Relaxed point defects in SnC2N4 (Pbcn)

Each is one defect in a periodic cell, named by the atoms that it adds and removes. Nearby atoms may have rearranged, and its site needn't be the most stable one. Unless it was free, the lattice is the bulk crystal's, which may come from another functional.

One Sn vacancy (C32N64Sn15, charge -3, atomic moments summing to 0.7 μB), loosely relaxed in r2SCAN+rVV10:
111
Lattice="9.4476 -7.197 0 -9.4476 -7.197 0 0 -7.197 -11.5762" pbc="T T T"
N -1.062 -15.056 -11.272
N -3.527 -11.381 -11.265
N -1.238 -18.764 -11.232
C -2.417 -18.702 -11.184
N 5.735 -11.416 -11.186
N -1.23 -7.987 -11.225
C -2.245 -15.422 -11.067
C 7.027 -15.392 -11.087
C -2.359 -11.763 -11.068
N -3.39 -15.686 -10.899
N 5.822 -15.496 -10.888
N -1.211 -12.063 -10.916
Sn -4.681 -9.879 -10.15
Sn 0.001 -13.563 -10.135
Sn 4.683 -9.889 -10.115
N 3.391 -15.675 -9.367
N -5.81 -15.504 -9.369
N 1.213 -12.067 -9.348
C 2.245 -15.417 -9.199
C 2.361 -11.77 -9.195
C 2.433 -8.194 -9.175
C -7.025 -11.509 -9.078
N -5.731 -11.405 -9.071
N 1.245 -18.783 -9.033
N 1.059 -15.056 -8.995
N 3.53 -11.392 -8.998
N 1.243 -7.975 -9.042
N -1.152 -13.857 -8.362
N 5.835 -10.262 -8.333
N -3.522 -10.177 -8.347
N -1.244 -6.607 -8.207
C -2.442 -17.105 -8.09
C 7.021 -13.55 -8.104
C -2.312 -13.466 -8.104
N 5.812 -13.331 -8.074
C -2.33 -9.864 -8.129
N -1.302 -16.834 -7.862
N -3.439 -13.176 -7.857
N -1.175 -9.646 -7.928
Sn 0.043 -8.016 -7.405
Sn 4.718 -11.794 -7.269
Sn -4.715 -11.625 -7.257
Sn -0.047 -15.328 -7.205
N 3.381 -13.225 -6.486
N 1.256 -16.724 -6.367
N -5.982 -13.077 -6.439
N 1.319 -9.484 -6.434
C 2.309 -6.164 -6.356
C 2.224 -13.456 -6.326
C 2.443 -9.854 -6.309
C -7.026 -9.767 -6.289
N 1.127 -6.537 -6.196
N 1.027 -13.772 -6.129
N 3.61 -10.294 -6.12
N -5.823 -10.081 -6.149
N 5.841 -11.514 -5.458
N -1.058 -7.832 -5.464
N -1.174 -14.988 -5.418
N -3.616 -11.315 -5.443
C -2.342 -15.385 -5.219
C 7.036 -11.812 -5.243
C -2.45 -11.709 -5.216
C -2.249 -8.123 -5.244
N 5.964 -8.502 -5.077
N -3.417 -8.326 -5.055
N -1.313 -12.019 -5.034
N -1.253 -4.815 -5.043
Sn 0.044 -6.321 -4.398
Sn -0.041 -13.517 -4.3
Sn 4.722 -10.021 -4.348
Sn -4.722 -9.793 -4.342
N 1.317 -4.824 -3.652
N 1.256 -12.018 -3.641
N 3.48 -8.502 -3.612
N -6.032 -8.327 -3.628
C 2.339 -8.189 -3.469
C 2.453 -4.514 -3.469
C 2.415 -11.813 -3.441
C -7.2 -8.126 -3.445
N 1.17 -7.793 -3.27
N 1.053 -15.035 -3.232
N 3.608 -11.509 -3.225
N -5.829 -11.316 -3.241
N 5.837 -10.291 -2.569
N -1.027 -6.577 -2.565
N -1.125 -13.739 -2.496
N -3.619 -10.088 -2.536
C 7.006 -9.855 -2.381
C -2.416 -9.774 -2.398
C -2.221 -6.258 -2.363
C -2.307 -13.367 -2.333
N -1.25 -9.532 -2.322
N 8.131 -9.49 -2.256
N -3.464 -13.084 -2.249
N -3.377 -6.023 -2.197
Sn 0.044 -8.131 -1.48
Sn -4.729 -11.628 -1.425
Sn -4.713 -4.592 -1.413
Sn 9.409 -8.022 -1.292
N 1.306 -9.631 -0.828
N 3.442 -5.981 -0.827
N 1.179 -2.453 -0.765
C 2.447 -9.898 -0.6
C -7.02 -6.35 -0.586
C 2.314 -6.268 -0.584
N -5.811 -6.125 -0.607
C 2.335 -2.67 -0.561
N -8.202 -6.607 -0.493
N 3.619 -10.249 -0.359
N 1.152 -6.657 -0.33
N 3.527 -2.981 -0.341

One interstitial N atom (C32N65Sn16, charge +1), loosely relaxed in r2SCAN+rVV10:
113
Lattice="9.4476 -7.197 0 -9.4476 -7.197 0 0 -7.197 -11.5762" pbc="T T T"
N -1.112 -8.029 -11.289
N -1.118 -14.975 -11.222
N 5.88 -11.464 -11.232
N -3.645 -11.329 -11.171
C 7.11 -15.405 -11.107
C -2.406 -19.052 -11.003
C -2.295 -15.353 -11.018
C -2.462 -11.698 -10.97
N -3.441 -15.643 -10.858
N 5.936 -15.476 -10.918
N -1.259 -19.348 -10.814
N -1.313 -11.975 -10.816
Sn 4.724 -16.95 -10.116
Sn -0.013 -13.457 -10.131
Sn 4.756 -9.945 -10.136
Sn -0.147 -6.577 -10.135
N 1.111 -17.972 -9.796
N -6.013 -15.666 -9.429
N 3.481 -15.451 -9.36
N 1.278 -11.986 -9.393
N 1.096 -19.167 -9.271
C 2.315 -15.241 -9.211
C 2.436 -11.753 -9.225
C -7.146 -11.307 -9.239
C 2.302 -8.182 -9.22
N 1.107 -14.967 -9.032
N 3.63 -11.428 -9.019
N -5.928 -11.241 -9.032
N 1.13 -7.803 -8.958
N -1.133 -13.784 -8.336
N -3.619 -10.179 -8.343
N 5.867 -10.232 -8.34
N -1.168 -6.732 -8.311
C -2.328 -13.451 -8.183
C -2.397 -17.071 -8.148
C 7.107 -13.533 -8.093
N -3.494 -13.199 -8.091
C -2.424 -9.874 -8.111
N -1.242 -16.801 -8.003
N 5.974 -13.223 -7.911
N -1.267 -9.654 -7.919
Sn -4.707 -11.733 -7.266
Sn -0.005 -15.291 -7.235
Sn 4.726 -11.7 -7.212
Sn 0.002 -8.167 -7.161
N 1.303 -16.817 -6.616
N -6.028 -13.201 -6.618
N 3.454 -13.176 -6.467
C -7 -9.877 -6.387
N 1.263 -9.651 -6.447
C 2.279 -6.259 -6.379
C 2.303 -13.448 -6.324
C 2.429 -9.868 -6.308
N -5.825 -10.238 -6.155
N 1.118 -13.808 -6.132
N 3.627 -10.176 -6.13
N 1.103 -6.605 -6.127
N -3.602 -11.467 -5.475
N -1.088 -15.032 -5.431
N 5.841 -11.394 -5.427
N -1.109 -7.817 -5.392
C -2.283 -15.359 -5.236
C -2.416 -11.801 -5.248
C 7.03 -11.74 -5.244
C -2.293 -8.186 -5.214
N -3.444 -8.471 -5.091
N 6.006 -8.396 -5.075
N -1.259 -4.8 -5.108
N -1.265 -12.034 -5.044
Sn -4.7 -9.962 -4.352
Sn 0.024 -13.508 -4.33
Sn 4.733 -9.873 -4.326
Sn -0.01 -6.27 -4.325
N 1.296 -12.025 -3.596
N -5.95 -8.462 -3.62
N 3.442 -8.387 -3.621
N 1.276 -4.787 -3.615
C -7.095 -8.181 -3.455
C 2.441 -11.742 -3.42
C 2.292 -8.123 -3.442
C 2.438 -4.572 -3.449
N -5.811 -11.462 -3.252
N 1.173 -15.009 -3.247
N 3.619 -11.368 -3.206
N 1.11 -7.768 -3.228
N -3.573 -10.276 -2.572
N -1.071 -13.849 -2.533
N 5.867 -10.17 -2.545
N -1.136 -6.568 -2.538
C 7.075 -9.878 -2.39
C -2.261 -13.512 -2.329
C -2.406 -9.88 -2.344
C -2.315 -6.219 -2.3
N -1.202 -2.475 -2.272
N -1.269 -9.576 -2.158
N 6.032 -6.066 -2.162
N -3.463 -5.967 -2.087
Sn 4.756 -4.568 -1.461
Sn 0.052 -1 -1.506
Sn 4.735 -11.637 -1.412
Sn -0.014 -8.072 -1.441
N 1.289 -9.564 -0.753
N 3.458 -6.017 -0.711
N 1.322 -2.45 -0.729
C 2.456 -9.759 -0.583
N -6.073 -5.846 -0.637
C 2.478 -2.698 -0.564
C -7.191 -6.214 -0.466
C 2.298 -6.241 -0.545
N 3.647 -10.064 -0.36
N 3.664 -3.04 -0.359
N -8.346 -6.668 -0.26
N 1.103 -6.562 -0.343

One interstitial N atom (C32N65Sn16, charge +3), loosely relaxed in r2SCAN+rVV10:
113
Lattice="9.4476 -7.197 0 -9.4476 -7.197 0 0 -7.197 -11.5762" pbc="T T T"
N -1.068 -8.017 -11.306
N -3.588 -18.604 -11.209
N -1.112 -15.002 -11.242
N -3.618 -11.406 -11.186
N -1.274 -19.385 -11.083
C -2.418 -19.028 -11.094
C 7.16 -15.409 -11.144
N 5.979 -15.5 -10.992
C -2.301 -15.331 -11.048
N -3.462 -15.57 -10.876
C -2.434 -11.75 -10.941
N -1.287 -11.997 -10.725
Sn -4.741 -17.05 -10.234
Sn 4.79 -16.97 -10.233
Sn -0.1 -6.491 -10.239
Sn 0.03 -13.495 -10.14
N -5.972 -15.592 -9.393
N 3.565 -15.517 -9.39
N 1.444 -12.077 -9.396
C 2.403 -15.289 -9.239
C 2.567 -11.734 -9.206
C 2.334 -8.093 -9.241
N 0.627 -18.784 -9.007
N 1.199 -15.006 -9.043
N 3.74 -11.308 -8.962
N 1.16 -7.7 -9.018
C 1.869 -18.372 -8.861
N -6.4 -11.185 -8.902
N -0.537 -18.341 -8.741
N -1.116 -13.983 -8.375
N -3.733 -10.258 -8.391
N -1.178 -6.73 -8.438
C -2.164 -17.101 -8.253
N 6.113 -9.892 -8.302
N -0.84 -17.147 -8.232
C 7.149 -13.422 -8.199
C -2.536 -9.893 -8.155
C -2.265 -13.525 -8.128
N -3.384 -13.154 -7.968
N 6.062 -12.974 -8.032
N -1.401 -9.6 -7.961
Sn -0.018 -8.131 -7.26
Sn 0.168 -15.237 -7.205
Sn 4.666 -11.762 -7.111
Sn -4.649 -11.713 -7.131
N -5.982 -13.195 -6.666
N 1.287 -9.607 -6.605
N 1.318 -16.833 -6.514
N 3.554 -13.327 -6.439
C 2.431 -9.847 -6.373
C 2.311 -6.232 -6.44
C 2.381 -13.493 -6.282
C -6.969 -9.86 -6.301
N 1.135 -6.572 -6.206
N 1.177 -13.759 -6.106
N -5.792 -10.198 -6.093
N 3.612 -10.188 -6.11
N -1.042 -15.072 -5.498
N -1.07 -7.801 -5.47
N -3.554 -11.4 -5.398
N 5.856 -11.365 -5.441
C -2.236 -15.404 -5.282
C 7.046 -11.736 -5.281
C -2.253 -8.161 -5.251
C -2.369 -11.777 -5.226
N -1.246 -4.814 -5.173
N -1.221 -12.062 -5.105
N -3.403 -8.425 -5.08
N 6.06 -8.433 -5.079
Sn 0.031 -6.279 -4.367
Sn 0.036 -13.511 -4.307
Sn -4.657 -9.881 -4.275
Sn 4.738 -9.86 -4.298
N 1.313 -4.791 -3.684
N 1.284 -12.018 -3.575
N -5.917 -8.384 -3.58
N 3.499 -8.341 -3.612
C 2.338 -8.112 -3.452
C 2.464 -4.553 -3.481
C 2.433 -11.742 -3.414
C -7.078 -8.153 -3.445
N 1.169 -15.034 -3.273
N -5.797 -11.416 -3.25
N 1.144 -7.786 -3.261
N 3.616 -11.377 -3.214
N -1.102 -13.899 -2.574
N -1.089 -6.582 -2.585
N -3.557 -10.242 -2.505
N 5.843 -10.201 -2.517
C 7.056 -9.917 -2.384
C -2.276 -6.245 -2.361
C -2.277 -13.523 -2.343
C -2.37 -9.881 -2.319
N -1.218 -2.515 -2.297
N -1.219 -9.605 -2.185
N -3.428 -6.008 -2.165
N 6.031 -6.045 -2.146
Sn 0.013 -8.085 -1.478
Sn 4.742 -4.57 -1.462
Sn 0.033 -1.035 -1.544
Sn -4.705 -4.54 -1.439
N 1.27 -9.563 -0.656
N -5.985 -6.015 -0.692
N 3.466 -6.021 -0.688
N 1.267 -2.498 -0.746
C 2.426 -2.718 -0.584
C 2.414 -9.853 -0.501
C -7.133 -6.29 -0.528
C 2.306 -6.252 -0.542
N 1.109 -6.58 -0.354
N 3.62 -3.038 -0.384
N 3.591 -10.245 -0.299
N -8.317 -6.671 -0.345

One interstitial N atom (C32N65Sn16, charge -1), loosely relaxed in r2SCAN+rVV10:
113
Lattice="9.4476 -7.197 0 -9.4476 -7.197 0 0 -7.197 -11.5762" pbc="T T T"
N -3.585 -18.587 -11.267
N -3.664 -11.493 -11.313
N -1.1 -14.968 -11.232
N -1.135 -7.873 -11.209
C -2.407 -18.954 -11.062
C -2.474 -11.798 -11.077
C 7.121 -15.408 -11.039
C -2.287 -15.316 -11.044
N -1.259 -19.232 -10.9
N 5.96 -15.667 -10.923
N -3.443 -15.578 -10.902
N -1.316 -12.003 -10.864
Sn -4.702 -17.076 -10.166
Sn -4.746 -9.969 -10.205
Sn -0.001 -6.329 -10.175
Sn 0.007 -13.443 -10.125
N 3.418 -15.681 -9.467
N 1.268 -19.223 -9.448
N -5.988 -15.595 -9.444
N 1.282 -11.947 -9.427
C 2.292 -15.351 -9.256
C -7.026 -11.786 -9.263
C 2.44 -11.709 -9.263
C 2.306 -8.145 -9.276
N -5.839 -11.451 -9.051
N 3.633 -11.381 -9.067
N 1.121 -7.801 -9.068
N 1.138 -14.931 -9.005
N -3.611 -10.225 -8.407
N 5.884 -10.178 -8.388
N -1.096 -6.591 -8.356
N -1.079 -13.709 -8.31
C -2.397 -16.979 -8.153
C 7.165 -13.436 -8.168
C -2.437 -9.849 -8.18
C -2.281 -13.414 -8.126
N -1.261 -16.676 -7.955
N -3.447 -13.208 -7.98
N 6.011 -13.165 -8.03
N -1.296 -9.568 -7.985
Sn -4.707 -11.705 -7.256
Sn 4.75 -11.672 -7.275
Sn 0.018 -8.11 -7.269
Sn 0.036 -15.207 -7.191
N 1.356 -9.577 -6.701
N 3.5 -13.165 -6.554
N 1.297 -16.742 -6.533
N -5.972 -13.197 -6.516
C 2.5 -9.803 -6.46
C -7.002 -9.822 -6.371
C 2.322 -6.258 -6.357
C 2.349 -13.395 -6.33
N -5.821 -10.189 -6.17
N 3.683 -10.124 -6.209
N 1.135 -6.602 -6.156
N 1.171 -13.728 -6.077
N -3.601 -11.395 -5.473
N 5.872 -11.403 -5.486
N -1.069 -7.824 -5.453
N -1.063 -14.962 -5.395
C 7.053 -11.753 -5.288
C -2.26 -8.164 -5.259
C -2.237 -15.359 -5.187
C -2.419 -11.756 -5.225
N -3.416 -8.411 -5.103
N -1.239 -4.814 -5.13
N -1.283 -12.029 -5.01
N 6.071 -8.467 -5.012
Sn -4.701 -9.897 -4.372
Sn 0.027 -6.28 -4.356
Sn 4.703 -9.926 -4.335
Sn 0.074 -13.464 -4.216
N 1.322 -10.712 -3.983
N 1.275 -4.753 -3.665
N -5.963 -8.424 -3.629
N 3.488 -8.359 -3.643
C 2.275 -11.403 -3.485
C 2.432 -4.53 -3.48
C -7.128 -8.249 -3.411
C 2.345 -8.085 -3.444
N -5.823 -11.409 -3.271
N 3.583 -11.44 -3.343
N 1.125 -15.159 -3.196
N 1.176 -7.698 -3.209
N 1.102 -12.054 -3.052
N 5.838 -10.267 -2.553
N -3.581 -10.214 -2.587
N -1.104 -6.567 -2.571
N -1.182 -13.976 -2.523
C -2.409 -9.831 -2.362
C -2.309 -6.272 -2.389
C -2.34 -13.561 -2.322
C 7.027 -9.971 -2.321
N -1.271 -9.536 -2.175
N -3.473 -6.066 -2.236
N 5.967 -6.03 -2.188
N -1.26 -2.567 -2.12
Sn 4.631 -11.795 -1.564
Sn -4.705 -11.707 -1.485
Sn 0.023 -8.064 -1.465
Sn -0.022 -1.041 -1.429
N 1.241 -9.546 -0.666
N -6.003 -6.106 -0.739
N 3.454 -5.965 -0.713
C 2.383 -9.871 -0.561
C -7.162 -6.349 -0.582
N 1.256 -2.495 -0.635
C 2.298 -6.209 -0.547
C 2.428 -2.699 -0.534
N 3.555 -10.278 -0.394
N -5.81 -10.182 -0.386
N -8.348 -6.687 -0.374
N 1.11 -6.545 -0.344

One interstitial N atom (C32N65Sn16, charge -3), loosely relaxed in r2SCAN+rVV10:
113
Lattice="9.4476 -7.197 0 -9.4476 -7.197 0 0 -7.197 -11.5762" pbc="T T T"
N 8.3 -15.056 -11.252
N -3.601 -18.617 -11.247
N -1.06 -14.962 -11.195
N -3.584 -11.355 -11.204
C -2.426 -18.985 -11.031
C 7.102 -15.359 -11.039
C -2.24 -15.324 -10.994
C -2.406 -11.67 -10.955
N -1.28 -19.26 -10.846
N -3.378 -15.64 -10.821
N 5.945 -15.572 -10.847
N -1.243 -11.86 -10.722
Sn 4.661 -17.131 -10.224
Sn -4.664 -17.102 -10.107
Sn 0.002 -13.401 -10.143
Sn -0.018 -6.383 -10.142
N 1.24 -19.287 -9.399
N -5.962 -15.61 -9.407
N 3.431 -15.632 -9.404
N 1.381 -12 -9.374
C 2.318 -8.206 -9.268
C 2.293 -15.315 -9.243
C -7.058 -11.81 -9.242
C 2.531 -11.742 -9.183
N 1.114 -7.917 -9.091
N 1.128 -14.912 -9.027
N -5.883 -11.437 -9.045
N 3.713 -11.393 -8.958
N -3.675 -10.194 -8.364
N -1.113 -6.725 -8.359
N -1.09 -13.709 -8.318
N 5.934 -10.173 -8.346
C -2.335 -17.002 -8.164
C -2.466 -9.908 -8.213
C 7.173 -13.508 -8.13
C -2.289 -13.408 -8.135
N -1.294 -9.7 -8.112
N -1.183 -16.719 -8.031
N -3.455 -13.193 -7.989
N 6.031 -13.195 -7.99
Sn -4.753 -11.723 -7.26
Sn 0.001 -8.266 -7.281
Sn 0.018 -15.222 -7.236
Sn 4.898 -11.653 -7.109
N 1.27 -9.777 -6.632
N 1.296 -16.716 -6.528
N -6.016 -13.211 -6.53
N 3.476 -13.13 -6.516
C 2.448 -9.887 -6.415
C -7.013 -9.822 -6.357
C 2.285 -6.34 -6.407
C 2.332 -13.391 -6.327
N 3.651 -10.089 -6.185
N 1.121 -6.743 -6.223
N 1.142 -13.741 -6.115
N -5.843 -10.212 -6.144
N -3.623 -11.447 -5.462
N -1.077 -8.119 -5.5
N -1.082 -14.953 -5.444
N 5.888 -11.269 -5.372
N -1.478 -5.091 -5.411
C -2.285 -8.333 -5.324
C -2.278 -15.277 -5.214
C -2.434 -11.769 -5.245
N -3.468 -8.442 -5.135
N -1.279 -11.995 -5.048
N 6.022 -8.304 -4.996
C 6.856 -12.086 -4.748
Sn -0.13 -6.287 -4.477
Sn -4.704 -9.896 -4.353
Sn 0.027 -13.464 -4.321
Sn 4.759 -9.906 -4.308
N 1.323 -4.799 -3.855
N 3.445 -8.412 -3.661
N -5.988 -8.399 -3.63
C 2.441 -4.539 -3.555
N 1.223 -11.992 -3.498
C 2.292 -8.125 -3.511
N -3.029 -5.292 -3.517
C 2.393 -11.737 -3.364
C -7.143 -8.154 -3.45
N -5.834 -11.377 -3.254
N 1.119 -7.744 -3.331
N 1.118 -15.017 -3.241
N 3.569 -11.393 -3.189
N -1.154 -6.612 -2.727
N -1.128 -13.817 -2.561
N -3.606 -10.207 -2.554
C -2.383 -6.052 -2.548
C -2.307 -13.457 -2.358
N 5.765 -9.984 -2.401
C -2.423 -9.854 -2.313
C 6.982 -9.765 -2.298
N 5.991 -5.986 -2.19
N -1.269 -2.438 -2.211
N -1.281 -9.6 -2.097
Sn -0.075 -7.934 -1.551
Sn -4.495 -4.754 -1.592
Sn -4.734 -11.696 -1.467
Sn -0.027 -0.963 -1.466
N -3.052 -6.205 -1.426
N 1.321 -9.355 -0.805
N -6.051 -6.016 -0.744
N 3.463 -5.984 -0.719
N 1.293 -2.429 -0.738
C 2.428 -9.772 -0.613
C -7.191 -6.296 -0.576
C 2.286 -6.155 -0.567
C 2.447 -2.662 -0.542
N 3.552 -10.28 -0.386
N -8.385 -6.652 -0.365
N 1.081 -6.417 -0.391
N 3.635 -2.991 -0.324

One interstitial N atom (C32N65Sn16, charge +2, atomic moments summing to 0.7 μB), loosely relaxed in r2SCAN+rVV10:
113
Lattice="9.4476 -7.197 0 -9.4476 -7.197 0 0 -7.197 -11.5762" pbc="T T T"
N -1.113 -14.972 -11.261
N -1.086 -7.883 -11.282
N -3.587 -18.593 -11.222
N -3.649 -11.424 -11.181
C 7.164 -15.384 -11.087
C -2.3 -15.309 -11.062
C -2.411 -18.961 -11.026
N -1.255 -19.236 -10.878
N -3.459 -15.555 -10.896
N 6.003 -15.585 -10.916
C -2.458 -11.745 -10.95
N -1.302 -11.971 -10.749
Sn -4.704 -17.049 -10.197
Sn 4.72 -17.026 -10.178
Sn 0.018 -13.468 -10.151
Sn -0.064 -6.396 -10.164
N -5.954 -15.596 -9.365
N 3.542 -15.508 -9.394
N 1.407 -12.032 -9.411
C 2.381 -15.266 -9.253
C 2.539 -11.717 -9.22
C 2.352 -8.09 -9.223
N 1.184 -14.956 -9.062
N 0.798 -18.794 -8.991
N 3.718 -11.315 -8.985
N 1.174 -7.702 -9.008
C -7.416 -11.323 -8.906
N -6.214 -11.254 -8.946
N -1.151 -13.963 -8.399
N -3.699 -10.259 -8.375
N 6.15 -10.089 -8.398
N -1.201 -6.78 -8.418
C -2.107 -17.227 -8.341
N -0.827 -17.166 -8.272
N -0.295 -18.502 -8.193
C -2.314 -13.533 -8.173
C 7.117 -13.498 -8.178
C -2.502 -9.914 -8.148
N -3.443 -13.182 -8.031
N 6.012 -13.087 -8.018
N -1.358 -9.65 -7.956
Sn 0.106 -15.287 -7.269
Sn -0.009 -8.16 -7.255
Sn -4.715 -11.742 -7.196
Sn 4.709 -11.728 -7.162
N -5.994 -13.235 -6.586
N 1.302 -9.63 -6.595
N 1.313 -16.823 -6.53
N 3.504 -13.244 -6.474
C 2.455 -9.848 -6.384
C 2.295 -6.275 -6.4
C 2.341 -13.471 -6.333
C -6.979 -9.866 -6.325
N 1.148 -13.794 -6.158
N 1.111 -6.608 -6.187
N -5.804 -10.217 -6.112
N 3.646 -10.164 -6.144
N -1.059 -15.094 -5.518
N -1.086 -7.83 -5.464
N -3.583 -11.436 -5.447
N 5.861 -11.371 -5.448
C -2.255 -15.406 -5.295
C -2.398 -11.805 -5.267
C 7.048 -11.74 -5.275
C -2.271 -8.182 -5.255
N -1.246 -12.08 -5.135
N -3.424 -8.44 -5.093
N 6.037 -8.412 -5.082
N -1.247 -4.816 -5.15
Sn 0.028 -13.527 -4.355
Sn 0.021 -6.296 -4.372
Sn -4.674 -9.915 -4.313
Sn 4.738 -9.862 -4.313
N 1.305 -4.809 -3.677
N 1.296 -12.031 -3.642
N -5.948 -8.424 -3.608
N 3.486 -8.36 -3.617
C 2.44 -11.749 -3.458
C 2.327 -8.124 -3.456
C 2.456 -4.569 -3.477
C -7.1 -8.163 -3.449
N 1.159 -15.01 -3.256
N -5.805 -11.431 -3.25
N 1.135 -7.793 -3.262
N 3.619 -11.378 -3.238
N -1.098 -13.848 -2.59
N -1.102 -6.578 -2.588
N -3.571 -10.24 -2.536
N 5.853 -10.191 -2.533
C -2.277 -13.489 -2.354
C 7.054 -9.874 -2.358
C -2.287 -6.233 -2.365
C -2.389 -9.872 -2.339
N -1.24 -9.591 -2.191
N -3.437 -5.987 -2.171
N -1.231 -2.444 -2.224
N 6.028 -6.031 -2.141
Sn -9.419 -8.143 -1.5
Sn 0.007 -8.08 -1.481
Sn -4.714 -4.51 -1.453
Sn 4.74 -4.545 -1.459
N 1.27 -9.557 -0.692
N -5.989 -5.984 -0.702
N 3.468 -6.001 -0.683
N 1.291 -2.394 -0.708
C 2.444 -2.655 -0.561
C 2.42 -9.829 -0.537
C -7.141 -6.222 -0.516
C 2.305 -6.231 -0.547
N 1.107 -6.555 -0.368
N 3.629 -3.01 -0.365
N 3.602 -10.198 -0.336
N -8.333 -6.567 -0.317

One interstitial N atom (C32N65Sn16, charge -2, atomic moments summing to 0.7 μB), loosely relaxed in r2SCAN+rVV10:
113
Lattice="9.4476 -7.197 0 -9.4476 -7.197 0 0 -7.197 -11.5762" pbc="T T T"
N -3.606 -18.622 -11.253
N 8.306 -15.036 -11.24
N -1.105 -14.947 -11.238
N -3.593 -11.366 -11.152
C -2.43 -18.984 -11.029
C 7.114 -15.355 -11.023
C -2.28 -15.322 -11.026
C -2.401 -11.679 -10.957
N -3.419 -15.63 -10.85
N -1.284 -19.253 -10.833
N 5.959 -15.582 -10.833
N -1.235 -11.904 -10.808
Sn 4.675 -17.098 -10.153
Sn 0.009 -13.438 -10.154
Sn 4.76 -9.918 -10.124
Sn -0.009 -6.363 -10.132
N 1.254 -19.27 -9.391
N -5.963 -15.623 -9.4
N 3.439 -15.596 -9.4
N 1.358 -12.019 -9.397
C 2.319 -8.205 -9.263
C 2.289 -15.32 -9.246
C -7.048 -11.786 -9.222
C 2.51 -11.765 -9.208
N 1.119 -7.901 -9.083
N 1.11 -14.955 -9.044
N -5.876 -11.405 -9.012
N 3.692 -11.417 -8.988
N 5.919 -10.201 -8.366
N -1.098 -13.726 -8.342
N -3.663 -10.176 -8.33
N -1.101 -6.713 -8.346
C -2.353 -17.022 -8.17
C -2.45 -9.897 -8.187
C 7.174 -13.522 -8.135
C -2.29 -13.403 -8.144
N -1.276 -9.7 -8.091
N -1.205 -16.736 -8.018
N -3.45 -13.169 -7.981
N 6.025 -13.23 -8.004
Sn 0.018 -8.259 -7.278
Sn 0.009 -15.239 -7.238
Sn -4.744 -11.708 -7.232
Sn 4.872 -11.693 -7.163
N 1.287 -9.765 -6.618
N 1.292 -16.728 -6.52
N -5.993 -13.213 -6.515
N 3.473 -13.166 -6.538
C 2.458 -9.92 -6.406
C 2.309 -6.34 -6.39
C 2.325 -13.415 -6.348
C -7.015 -9.823 -6.342
N 3.654 -10.168 -6.173
N 1.143 -6.744 -6.207
N 1.133 -13.751 -6.132
N -5.842 -10.201 -6.125
N -1.101 -14.955 -5.453
N -1.068 -8.079 -5.49
N -3.614 -11.417 -5.448
N 5.861 -11.375 -5.399
N -1.416 -5.101 -5.445
C -2.276 -8.299 -5.3
C -2.283 -15.319 -5.219
C -2.424 -11.745 -5.242
N -1.267 -11.979 -5.062
N -3.456 -8.411 -5.1
N 6.025 -8.389 -5.011
C 6.921 -12.038 -4.825
Sn -0.076 -6.312 -4.464
Sn 0.019 -13.465 -4.339
Sn 4.766 -9.961 -4.317
Sn -4.706 -9.879 -4.343
N 1.309 -4.803 -3.833
N 3.416 -8.48 -3.701
N -5.998 -8.393 -3.619
N 1.268 -12.008 -3.544
C 2.276 -8.178 -3.519
N -2.732 -4.993 -3.465
C 2.433 -4.541 -3.55
C 2.436 -11.782 -3.385
C -7.155 -8.155 -3.45
N 1.102 -15.022 -3.251
N -5.844 -11.378 -3.257
N 1.11 -7.778 -3.313
N 3.622 -11.462 -3.197
N -1.138 -6.584 -2.696
N -1.114 -13.781 -2.558
C -2.314 -5.948 -2.584
N -3.616 -10.194 -2.544
C -2.301 -13.437 -2.365
N 5.69 -9.917 -2.357
C -2.429 -9.856 -2.318
C 6.912 -9.696 -2.253
N 8.105 -9.566 -2.175
N 5.992 -5.984 -2.207
N -1.28 -9.614 -2.119
N -3.242 -6.165 -1.659
Sn -0.079 -7.978 -1.549
Sn -4.601 -4.606 -1.457
Sn 4.712 -4.506 -1.47
Sn -0.03 -0.932 -1.462
N 1.321 -9.41 -0.788
N 1.27 -2.422 -0.757
N -6.026 -5.995 -0.68
N 3.458 -6.009 -0.741
C 2.431 -9.805 -0.587
C 2.288 -6.202 -0.583
C 2.421 -2.669 -0.557
C -7.17 -6.279 -0.544
N -8.364 -6.637 -0.356
N 1.087 -6.486 -0.397
N 3.566 -10.281 -0.333
N 3.605 -3.012 -0.332
